Relaxed crystal structures

MnFeIr (I4mm), relaxed in r2SCAN:
{"group": "I4mm", "cell": {"a": 2.84, "c": 10.117}, "sites": [["Ir", "2a", 0, 0, 0], ["Mn", "2a", 0, 0, 0.6715], ["Fe", "2a", 0, 0, 0.3436]]}

KFeP (P63/mmc), relaxed in r2SCAN:
{"group": "P6_3/mmc", "cell": {"a": 3.99, "c": 10.599}, "sites": [["K", "2a", 0, 0, 0], ["Fe", "2c", "1/3", "2/3", 0.25], ["P", "2d", "1/3", "2/3", 0.75]]}

SrFeP (P63/mmc), relaxed in r2SCAN:
{"group": "P6_3/mmc", "cell": {"a": 4.055, "c": 9.149}, "sites": [["Sr", "2a", 0, 0, 0], ["Fe", "2c", "1/3", "2/3", 0.25], ["P", "2d", "1/3", "2/3", 0.75]]}

FeSnGe (P4/mbm), relaxed in r2SCAN:
{"group": "P4/mbm", "cell": {"a": 6.28, "c": 5.127}, "sites": [["Fe", "4e", 0, 0, 0.235], ["Ge", "4g", 0.1541, 0.6541, 0], ["Sn", "4h", 0.3368, 0.8368, 0.5]]}

FeRhIr (I4mm), relaxed in r2SCAN:
{"group": "I4mm", "cell": {"a": 2.719, "c": 10.872}, "sites": [["Ir", "2a", 0, 0, 0], ["Rh", "2a", 0, 0, 0.6774], ["Fe", "2a", 0, 0, 0.3404]]}

FeRhIr (P4mm), relaxed in r2SCAN:
{"group": "P4mm", "cell": {"a": 2.725, "c": 10.836}, "sites": [["Fe", "1a", 0, 0, 0], ["Ir", "1b", 0.5, 0.5, 0.1603], ["Fe", "1a", 0, 0, 0.3229], ["Ir", "1b", 0.5, 0.5, 0.4878], ["Rh", "1a", 0, 0, 0.6612], ["Rh", "1b", 0.5, 0.5, 0.8365]]}

FeRuIr (P2/m), relaxed in r2SCAN:
{"group": "P2/m", "cell": {"a": 4.538, "b": 2.746, "c": 13.165, "beta": 101.22}, "sites": [["Fe", "2m", 0.843, 0, 0.0818], ["Ir", "2n", 0.3511, 0.5, 0.0847], ["Fe", "2m", 0.5345, 0, 0.2543], ["Ir", "2n", 0.0344, 0.5, 0.2494], ["Ru", "2m", 0.2861, 0, 0.4188], ["Ru", "2n", 0.7819, 0.5, 0.4194]]}

FeRhIr (Cmmm), relaxed in r2SCAN:
{"group": "Cmmm", "cell": {"a": 11.492, "b": 3.806, "c": 3.69}, "sites": [["Fe", "4g", 0.3373, 0, 0], ["Ir", "4h", 0.1696, 0, 0.5], ["Rh", "2a", 0, 0, 0], ["Rh", "2c", 0.5, 0, 0.5]]}

FeRhIr (P4/mmm), relaxed in r2SCAN:
{"group": "P4/mmm", "cell": {"a": 2.742, "c": 21.442}, "sites": [["Rh", "1a", 0, 0, 0], ["Fe", "2h", 0.5, 0.5, 0.0801], ["Rh", "2g", 0, 0, 0.1606], ["Fe", "2h", 0.5, 0.5, 0.2405], ["Ir", "2g", 0, 0, 0.323], ["Ir", "2h", 0.5, 0.5, 0.4113], ["Rh", "1b", 0, 0, 0.5]]}
